Relaxed structures: Fm-3m Xe(111) on Pbam Ca2SnO4(010)

7 cells of Xe(111) on 6 of Ca2SnO4(010), with [3-1-2] along [103]; the film is strained by +0.4% and −1.1% in the plane and +0.3% along its normal. The learned potential PET-MAD placed the film on the substrate, for up to three pairs of terminations. DFT then relaxed up to 6 Å on each side of the interface, with the rest of the substrate held and the rest of the film rigid, and the same atoms of each slab alone.

The interface (Ca48O96Sn24Xe42), relaxed in r2SCAN+rVV10:
210
Lattice="9.8038 5.7479 0 -9.8038 5.7479 0 0 0 53.76" pbc="T T F"
O 0 1.084 7.357
O -6.536 6.832 7.357
O -3.268 6.832 7.357
O 0 6.832 7.357
O 3.268 6.832 7.357
O 6.536 6.832 7.357
Sn -8.171 5.712 7.968
Sn -4.903 5.712 7.968
Sn -1.635 5.712 7.968
Sn 1.633 5.712 7.968
Sn 4.901 5.712 7.968
Sn 8.169 5.712 7.968
O -6.536 4.421 8.336
O -3.268 4.421 8.336
O 0 4.421 8.336
O 3.268 4.421 8.336
O 6.536 4.421 8.336
O 0 10.169 8.336
Ca -3.268 2.467 9.538
Ca 0 2.467 9.538
Ca 3.268 2.467 9.538
Ca -3.268 8.215 9.538
Ca 0 8.215 9.538
Ca 3.268 8.215 9.538
O -8.171 6.543 9.793
O -4.904 6.543 9.793
O -1.635 6.543 9.793
O 1.632 6.543 9.793
O 4.9 6.543 9.793
O 8.168 6.543 9.793
O -4.904 3.655 10.805
O -1.636 3.655 10.805
O 1.632 3.655 10.805
O 4.9 3.655 10.805
O -1.636 9.403 10.805
O 1.632 9.403 10.805
Ca -6.537 5.342 10.99
Ca -3.269 5.342 10.99
Ca -0.001 5.342 10.99
Ca 3.267 5.342 10.99
Ca 6.535 5.342 10.99
Ca -0.001 11.09 10.99
O 0 1.569 12.237
O -6.536 7.317 12.237
O -3.268 7.317 12.237
O 0 7.317 12.237
O 3.268 7.317 12.237
O 6.536 7.317 12.237
Sn -4.902 2.874 12.678
Sn -1.634 2.874 12.678
Sn 1.634 2.874 12.678
Sn 4.902 2.874 12.678
Sn -1.634 8.622 12.678
Sn 1.634 8.622 12.678
O -6.536 4.179 13.154
O -3.268 4.179 13.154
O 0 4.179 13.154
O 3.268 4.179 13.154
O 6.536 4.179 13.154
O 0 9.927 13.154
Ca 0 0.403 14.437
Ca -6.536 6.151 14.437
Ca -3.268 6.151 14.437
Ca 0 6.151 14.437
Ca 3.268 6.151 14.437
Ca 6.536 6.151 14.437
O -1.634 2.088 14.549
O 1.634 2.088 14.549
O -4.902 7.836 14.549
O -1.634 7.836 14.549
O 1.634 7.836 14.549
O 4.902 7.836 14.549
O -8.17 4.962 15.648
O -4.902 4.962 15.648
O -1.634 4.962 15.648
O 1.634 4.962 15.648
O 4.902 4.962 15.648
O 8.17 4.962 15.648
Ca -3.268 3.277 15.76
Ca 0 3.277 15.76
Ca 3.268 3.277 15.76
Ca -3.268 9.024 15.76
Ca 0 9.024 15.76
Ca 3.268 9.024 15.76
O 0 1.305 17.043
O -6.536 7.053 17.043
O -3.268 7.053 17.043
O 0 7.053 17.043
O 3.268 7.053 17.043
O 6.536 7.053 17.043
Sn -8.17 5.748 17.519
Sn -4.902 5.748 17.519
Sn -1.634 5.748 17.519
Sn 1.634 5.748 17.519
Sn 4.902 5.748 17.519
Sn 8.17 5.748 17.519
O -6.536 4.443 17.994
O -3.268 4.443 17.994
O 0 4.443 17.994
O 3.268 4.443 17.994
O 6.536 4.443 17.994
O 0 10.191 17.994
Ca -3.268 2.471 19.277
Ca 0 2.471 19.277
Ca 3.268 2.471 19.277
Ca -3.268 8.219 19.277
Ca 0 8.219 19.277
Ca 3.268 8.219 19.277
O -8.17 6.534 19.389
O -4.902 6.534 19.389
O -1.634 6.534 19.389
O 1.634 6.534 19.389
O 4.902 6.534 19.389
O 8.17 6.534 19.389
O -4.902 3.66 20.47
O -1.633 3.66 20.471
O 1.634 3.66 20.473
O 4.902 3.66 20.474
O -1.635 9.408 20.474
O 1.633 9.408 20.472
Ca -6.536 5.347 20.59
Ca -3.268 5.347 20.59
Ca 0 5.347 20.591
Ca 3.268 5.347 20.592
Ca 6.536 5.347 20.591
Ca -0.001 11.095 20.591
O 0.002 1.583 21.886
O -6.535 7.332 21.888
O -3.269 7.332 21.888
O -0.001 7.332 21.886
O 3.266 7.331 21.886
O 6.537 7.33 21.885
Sn -4.902 2.889 22.341
Sn -1.633 2.889 22.343
Sn 1.634 2.891 22.346
Sn 4.903 2.893 22.348
Sn -1.634 8.641 22.348
Sn 1.632 8.64 22.345
O -6.535 4.195 22.79
O -3.266 4.194 22.791
O -0.001 4.194 22.795
O 3.268 4.196 22.798
O 6.536 4.197 22.8
O -0.003 9.944 22.797
Ca -0.001 0.46 24.106
Ca -6.536 6.214 24.102
Ca -3.266 6.212 24.101
Ca 0 6.213 24.104
Ca 3.266 6.214 24.11
Ca 6.536 6.209 24.112
O -1.633 2.169 24.255
O 1.633 2.173 24.26
O -4.901 7.921 24.262
O -1.634 7.922 24.261
O 1.631 7.921 24.257
O 4.903 7.917 24.253
Ca -3.269 3.579 25.203
Ca -0.003 3.58 25.216
Ca 3.266 3.582 25.216
O -8.168 5.061 25.234
O -4.899 5.058 25.23
O -1.635 5.06 25.242
O 1.63 5.064 25.239
O 4.9 5.06 25.25
Ca -3.266 9.325 25.227
Ca 0.001 9.324 25.234
Ca 3.269 9.332 25.2
O 8.171 5.059 25.255
Xe -0.808 7.116 28.057
Xe 3.396 7.699 28.213
Xe -2.194 2.879 28.445
Xe -5.02 6.279 28.464
Xe 1.974 3.74 28.572
Xe 6.218 4.576 28.626
Xe -9.23 5.439 28.582
Xe 1.53 6.244 31.928
Xe -6.853 4.549 32.011
Xe -2.635 5.398 31.98
Xe 5.744 7.07 32.025
Xe 0.148 2.1 32.08
Xe 4.333 2.924 32.074
Xe -1.268 9.467 32.06
Xe -4.513 3.733 35.578
Xe -0.312 4.554 35.578
Xe 3.89 5.375 35.578
Xe 8.091 6.196 35.578
Xe -7.315 7.017 35.578
Xe -3.113 7.838 35.578
Xe 1.089 8.659 35.578
Xe -2.179 2.912 39.122
Xe 2.022 3.733 39.122
Xe 6.224 4.554 39.122
Xe -4.98 6.196 39.122
Xe -0.779 7.017 39.122
Xe 3.423 7.838 39.122
Xe 0.622 11.123 39.122
Xe 0.159 2.073 42.733
Xe 4.36 2.894 42.733
Xe -6.844 4.537 42.733
Xe -2.642 5.358 42.733
Xe 1.559 6.179 42.733
Xe 5.761 7 42.733
Xe -1.242 9.463 42.733
Xe -4.512 3.726 46.35
Xe -0.31 4.547 46.35
Xe 3.892 5.368 46.35
Xe 8.093 6.189 46.35
Xe -7.313 7.01 46.35
Xe -3.111 7.832 46.35
Xe 1.09 8.653 46.35

The strained slab of Fm-3m Xe(111) alone (Xe42), relaxed in r2SCAN+rVV10:
42
Lattice="9.8038 5.7479 0 -9.8038 5.7479 0 0 0 32" pbc="T T F"
Xe 1.991 3.77 7.027
Xe 6.193 4.59 7.028
Xe -9.215 5.409 7.049
Xe -5.017 6.229 7.032
Xe -0.81 7.054 7.046
Xe 3.397 7.871 7.001
Xe -2.204 2.949 7.058
Xe 0.141 2.129 10.642
Xe 4.339 2.945 10.627
Xe -6.867 4.583 10.628
Xe -2.664 5.414 10.641
Xe 1.546 6.233 10.623
Xe 5.745 7.059 10.628
Xe -1.269 9.518 10.64
Xe -4.505 3.714 14.227
Xe -0.304 4.535 14.227
Xe 3.898 5.356 14.227
Xe 8.099 6.177 14.227
Xe -7.307 6.998 14.227
Xe -3.105 7.819 14.227
Xe 1.097 8.641 14.227
Xe -2.171 2.893 17.771
Xe 2.03 3.714 17.771
Xe 6.232 4.535 17.771
Xe -4.972 6.177 17.771
Xe -0.771 6.998 17.771
Xe 3.431 7.819 17.771
Xe 0.63 11.104 17.771
Xe 0.167 2.054 21.381
Xe 4.368 2.875 21.381
Xe -6.836 4.518 21.381
Xe -2.634 5.339 21.381
Xe 1.567 6.16 21.381
Xe 5.769 6.981 21.381
Xe -1.234 9.444 21.381
Xe -4.504 3.707 24.999
Xe -0.302 4.528 24.999
Xe 3.899 5.349 24.999
Xe 8.101 6.17 24.999
Xe -7.305 6.991 24.999
Xe -3.103 7.813 24.999
Xe 1.098 8.634 24.999

The interface (Ca48O96Sn24Xe42), relaxed in r2SCAN+rVV10:
210
Lattice="9.8038 5.7479 0 -9.8038 5.7479 0 0 0 53.76" pbc="T T F"
O -4.905 3.879 7.347
O -1.637 3.879 7.347
O 1.631 3.879 7.347
O 4.899 3.879 7.347
O -1.637 9.627 7.347
O 1.631 9.627 7.347
Ca -6.538 5.237 7.584
Ca -3.27 5.237 7.584
Ca -0.002 5.237 7.584
Ca 3.266 5.237 7.584
Ca 6.534 5.237 7.584
Ca -0.002 10.985 7.584
O 0 1.515 8.653
O -6.536 7.263 8.653
O -3.268 7.263 8.653
O 0 7.263 8.653
O 3.268 7.263 8.653
O 6.536 7.263 8.653
Sn -1.634 2.851 9.083
Sn 1.634 2.851 9.083
Sn -4.902 8.599 9.083
Sn -1.634 8.599 9.083
Sn 1.634 8.599 9.083
Sn 4.902 8.599 9.083
O -6.537 4.139 9.663
O -3.268 4.139 9.663
O -0.001 4.139 9.663
O 3.267 4.139 9.663
O 6.535 4.139 9.663
O -0.001 9.887 9.663
Ca 0.001 0.41 10.904
Ca -6.535 6.158 10.904
Ca -3.267 6.158 10.904
Ca 0.001 6.158 10.904
Ca 3.269 6.158 10.904
Ca 6.537 6.158 10.904
O -1.634 2.075 10.965
O 1.634 2.075 10.965
O -4.902 7.823 10.965
O -1.634 7.823 10.965
O 1.634 7.823 10.965
O 4.902 7.823 10.965
O -8.171 4.96 12.082
O -4.903 4.96 12.082
O -1.635 4.96 12.082
O 1.633 4.96 12.082
O 4.901 4.96 12.082
O 8.169 4.96 12.082
Ca -3.268 3.277 12.178
Ca 0 3.277 12.178
Ca 3.268 3.277 12.178
Ca -3.268 9.024 12.178
Ca 0 9.024 12.178
Ca 3.268 9.024 12.178
O 0 1.305 13.461
O -6.536 7.053 13.461
O -3.268 7.053 13.461
O 0 7.053 13.461
O 3.268 7.053 13.461
O 6.536 7.053 13.461
Sn -8.17 5.748 13.937
Sn -4.902 5.748 13.937
Sn -1.634 5.748 13.937
Sn 1.634 5.748 13.937
Sn 4.902 5.748 13.937
Sn 8.17 5.748 13.937
O -6.536 4.443 14.412
O -3.268 4.443 14.412
O 0 4.443 14.412
O 3.268 4.443 14.412
O 6.536 4.443 14.412
O 0 10.191 14.412
Ca -3.268 2.471 15.695
Ca 0 2.471 15.695
Ca 3.268 2.471 15.695
Ca -3.268 8.219 15.695
Ca 0 8.219 15.695
Ca 3.268 8.219 15.695
O -8.17 6.534 15.807
O -4.902 6.534 15.807
O -1.634 6.534 15.807
O 1.634 6.534 15.807
O 4.902 6.534 15.807
O 8.17 6.534 15.807
O -4.902 3.66 16.906
O -1.634 3.66 16.906
O 1.634 3.66 16.906
O 4.902 3.66 16.906
O -1.634 9.408 16.906
O 1.634 9.408 16.906
Ca -6.536 5.345 17.018
Ca -3.268 5.345 17.018
Ca 0 5.345 17.018
Ca 3.268 5.345 17.018
Ca 6.536 5.345 17.018
Ca 0 11.093 17.018
O 0 1.569 18.302
O -6.536 7.317 18.302
O -3.268 7.317 18.302
O 0 7.317 18.302
O 3.268 7.317 18.302
O 6.536 7.317 18.302
Sn -4.902 2.874 18.777
Sn -1.634 2.874 18.777
Sn 1.634 2.874 18.777
Sn 4.902 2.874 18.777
Sn -1.634 8.622 18.777
Sn 1.634 8.622 18.777
O -6.536 4.179 19.252
O -3.268 4.179 19.252
O 0 4.179 19.252
O 3.268 4.179 19.252
O 6.536 4.179 19.252
O 0 9.927 19.252
Ca -0.003 0.41 20.554
O -1.636 2.09 20.64
O 1.632 2.09 20.639
Ca -6.536 6.159 20.554
Ca -3.267 6.155 20.556
Ca -0.002 6.155 20.558
Ca 3.267 6.156 20.559
Ca 6.534 6.156 20.556
O -4.901 7.837 20.64
O -1.635 7.836 20.641
O 1.632 7.836 20.64
O 4.901 7.837 20.64
Ca -3.269 3.288 21.81
Ca -0.002 3.288 21.81
Ca 3.266 3.29 21.807
O -8.172 4.959 21.762
O -4.9 4.958 21.767
O -1.635 4.957 21.777
O 1.63 4.958 21.774
O 4.902 4.956 21.772
O 8.166 4.957 21.769
Ca -3.269 9.035 21.811
Ca -0.002 9.038 21.804
Ca 3.267 9.04 21.8
O -0.006 1.276 23.065
O -6.535 7.024 23.06
O -3.267 7.024 23.076
O -0.006 7.021 23.071
O 3.265 7.021 23.064
O 6.532 7.021 23.071
Sn -8.172 5.738 23.639
Sn -4.905 5.733 23.647
Sn 8.168 5.732 23.648
Sn -1.639 5.732 23.659
Sn 1.631 5.735 23.653
Sn 4.9 5.731 23.652
O -6.541 4.406 24.068
O -3.274 4.4 24.084
O 0 4.407 24.089
O 3.264 4.406 24.078
O 6.533 4.399 24.083
O 0 10.152 24.07
Ca -3.269 2.369 25.145
Ca -0.004 2.374 25.146
Ca 3.263 2.377 25.139
Ca -0.006 8.131 25.129
Ca 3.269 8.13 25.118
Ca -3.274 8.123 25.152
O -1.634 1.002 25.387
O 1.633 1.013 25.374
O -4.908 6.756 25.381
O -1.638 6.76 25.401
O 1.632 6.774 25.389
O 4.895 6.753 25.393
Xe -1.634 4.03 27.82
Xe 2.596 4.565 27.825
Xe 6.745 5.38 28.247
Xe 4.004 8.842 28.414
Xe -8.712 6.268 28.64
Xe -0.171 7.927 28.592
Xe -4.405 7.102 28.694
Xe -3.439 2.213 31.877
Xe 0.745 3.067 31.932
Xe 4.918 3.854 32.001
Xe 2.172 7.129 32.024
Xe -6.287 5.46 32.113
Xe -2.032 6.281 32.054
Xe -0.716 10.41 32.076
Xe -1.126 1.356 35.574
Xe 3.075 2.177 35.574
Xe -3.927 4.641 35.574
Xe 0.274 5.462 35.574
Xe 4.476 6.283 35.574
Xe -2.527 8.746 35.574
Xe 1.675 9.567 35.574
Xe -1.593 3.819 39.117
Xe 2.609 4.641 39.117
Xe 6.81 5.462 39.117
Xe -8.596 6.283 39.117
Xe -4.394 7.104 39.117
Xe -0.192 7.925 39.117
Xe 4.009 8.746 39.117
Xe -3.457 2.16 42.728
Xe 0.745 2.981 42.728
Xe 4.946 3.802 42.728
Xe -6.258 5.444 42.728
Xe -2.056 6.265 42.728
Xe 2.146 7.087 42.728
Xe -0.656 10.371 42.728
Xe -1.124 1.349 46.346
Xe 3.077 2.17 46.346
Xe -3.925 4.634 46.346
Xe 0.276 5.455 46.346
Xe 4.478 6.276 46.346
Xe -2.525 8.739 46.346
Xe 1.677 9.56 46.346

The interface (Ca48O96Sn24Xe42), relaxed in r2SCAN+rVV10:
210
Lattice="9.8038 5.7479 0 -9.8038 5.7479 0 0 0 53.76" pbc="T T F"
Ca -3.267 2.175 7.389
Ca 0.001 2.175 7.389
Ca 3.268 2.175 7.389
O -8.17 6.454 7.386
O -4.902 6.454 7.386
O -1.634 6.454 7.386
O 1.634 6.454 7.386
O 4.902 6.454 7.386
O 8.169 6.454 7.386
Ca -3.267 7.923 7.389
Ca 0.001 7.923 7.389
Ca 3.268 7.923 7.389
O -4.902 3.589 8.366
O -1.634 3.589 8.366
O 1.634 3.589 8.366
O 4.902 3.589 8.366
O -1.634 9.336 8.366
O 1.634 9.336 8.366
Ca -6.535 5.294 8.514
Ca -3.267 5.294 8.514
Ca 0.001 5.294 8.514
Ca 3.268 5.294 8.514
Ca 6.536 5.294 8.514
Ca 0 11.042 8.514
O -0.001 1.556 9.835
O -6.537 7.304 9.835
O -3.269 7.304 9.835
O -0.001 7.304 9.835
O 3.267 7.304 9.835
O 6.535 7.304 9.835
Sn -1.634 2.86 10.271
Sn 1.634 2.86 10.271
Sn -4.902 8.608 10.271
Sn -1.634 8.608 10.271
Sn 1.634 8.608 10.271
Sn 4.902 8.608 10.271
O -6.536 4.165 10.745
O -3.268 4.165 10.745
O 0 4.165 10.745
O 3.268 4.165 10.745
O 6.536 4.165 10.745
O 0 9.913 10.745
Ca 0 0.403 12.027
Ca -6.536 6.151 12.027
Ca -3.268 6.151 12.027
Ca 0 6.151 12.027
Ca 3.268 6.151 12.027
Ca 6.536 6.151 12.027
O -1.634 2.088 12.139
O 1.634 2.088 12.139
O -4.902 7.836 12.139
O -1.634 7.836 12.139
O 1.634 7.836 12.139
O 4.902 7.836 12.139
O -8.17 4.962 13.238
O -4.902 4.962 13.238
O -1.634 4.962 13.238
O 1.634 4.962 13.238
O 4.902 4.962 13.238
O 8.17 4.962 13.238
Ca -3.268 3.277 13.35
Ca 0 3.277 13.35
Ca 3.268 3.277 13.35
Ca -3.268 9.024 13.35
Ca 0 9.024 13.35
Ca 3.268 9.024 13.35
O 0 1.305 14.633
O -6.536 7.053 14.633
O -3.268 7.053 14.633
O 0 7.053 14.633
O 3.268 7.053 14.633
O 6.536 7.053 14.633
Sn -8.17 5.748 15.109
Sn -4.902 5.748 15.109
Sn -1.634 5.748 15.109
Sn 1.634 5.748 15.109
Sn 4.902 5.748 15.109
Sn 8.17 5.748 15.109
O -6.536 4.443 15.584
O -3.268 4.443 15.584
O 0 4.443 15.584
O 3.268 4.443 15.584
O 6.536 4.443 15.584
O 0 10.191 15.584
Ca -3.268 2.471 16.867
Ca 0 2.471 16.867
Ca 3.268 2.471 16.867
Ca -3.268 8.219 16.867
Ca 0 8.219 16.867
Ca 3.268 8.219 16.867
O -8.17 6.534 16.979
O -4.902 6.534 16.979
O -1.634 6.534 16.979
O 1.634 6.534 16.979
O 4.902 6.534 16.979
O 8.17 6.534 16.979
O -4.902 3.66 18.078
O -1.634 3.66 18.078
O 1.634 3.66 18.078
O 4.902 3.66 18.078
O -1.634 9.408 18.078
O 1.634 9.408 18.078
Ca -6.536 5.345 18.19
Ca -3.268 5.345 18.19
Ca 0 5.345 18.19
Ca 3.268 5.345 18.19
Ca 6.536 5.345 18.19
Ca 0 11.093 18.19
O 0 1.569 19.474
O -6.536 7.317 19.474
O -3.268 7.317 19.474
O 0 7.317 19.474
O 3.268 7.317 19.474
O 6.536 7.317 19.474
Sn -4.902 2.874 19.949
Sn -1.634 2.874 19.949
Sn 1.634 2.874 19.949
Sn 4.902 2.874 19.949
Sn -1.634 8.622 19.949
Sn 1.634 8.622 19.949
O -6.536 4.179 20.4
O -3.268 4.179 20.397
O 0 4.178 20.396
O 3.268 4.178 20.395
O 6.536 4.179 20.395
O 0 9.927 20.398
Ca 6.535 6.15 21.648
Ca -0.001 6.151 21.649
Ca 0.001 0.403 21.65
Ca -6.536 6.152 21.653
Ca -3.269 6.152 21.651
Ca 3.267 6.151 21.652
O -1.633 2.092 21.827
O 1.635 2.092 21.828
O -4.902 7.841 21.829
O -1.637 7.842 21.827
O 1.632 7.842 21.825
O 4.903 7.842 21.826
O 1.633 4.948 22.842
O -1.633 4.953 22.844
O 4.901 4.956 22.847
O 8.169 4.958 22.846
O -8.17 4.957 22.854
O -4.903 4.959 22.854
Ca -3.268 3.278 23.087
Ca 0 3.273 23.09
Ca 3.269 3.274 23.095
Ca -3.269 9.025 23.095
Ca -0.002 9.026 23.086
Ca 3.267 9.029 23.079
O 0.002 1.315 24.305
O -6.536 7.062 24.312
O -3.267 7.062 24.307
O -0.001 7.06 24.277
O 3.26 7.066 24.261
O 6.535 7.071 24.297
Sn -8.171 5.774 24.684
Sn -4.901 5.774 24.685
Sn -1.633 5.776 24.669
Sn 1.634 5.782 24.662
Sn 4.9 5.791 24.67
Sn 8.167 5.781 24.674
O -3.261 4.633 25.247
O 6.529 4.647 25.239
O -6.535 4.638 25.265
O 0.006 4.648 25.253
O 3.27 4.658 25.252
O -0.01 10.387 25.253
Xe 4.191 7.739 27.762
Xe -1.51 2.73 27.863
Xe -0.093 7.053 28.097
Xe -4.334 6.277 28.233
Xe 2.621 3.662 28.438
Xe -8.422 5.35 28.442
Xe 6.96 4.502 28.575
Xe -1.918 5.344 31.793
Xe 2.268 6.213 31.825
Xe 0.823 2.069 31.936
Xe -6.116 4.533 31.878
Xe 6.444 7.038 31.87
Xe -4.769 8.616 31.951
Xe -0.527 9.444 31.954
Xe -3.798 3.695 35.444
Xe 0.404 4.517 35.444
Xe 4.606 5.338 35.444
Xe 8.807 6.159 35.444
Xe -6.599 6.98 35.444
Xe -2.397 7.801 35.444
Xe 1.805 8.622 35.444
Xe -1.463 2.874 38.988
Xe 2.738 3.695 38.988
Xe 6.94 4.517 38.988
Xe -8.466 5.338 38.988
Xe -4.264 6.159 38.988
Xe -0.063 6.98 38.988
Xe 4.139 7.801 38.988
Xe 0.875 2.036 42.598
Xe -6.128 4.499 42.598
Xe -1.926 5.32 42.598
Xe 2.275 6.142 42.598
Xe 6.477 6.963 42.598
Xe -4.728 8.605 42.598
Xe -0.526 9.426 42.598
Xe -3.796 3.688 46.216
Xe 0.406 4.51 46.216
Xe 4.607 5.331 46.216
Xe 8.809 6.152 46.216
Xe -6.597 6.973 46.216
Xe -2.395 7.794 46.216
Xe 1.806 8.615 46.216
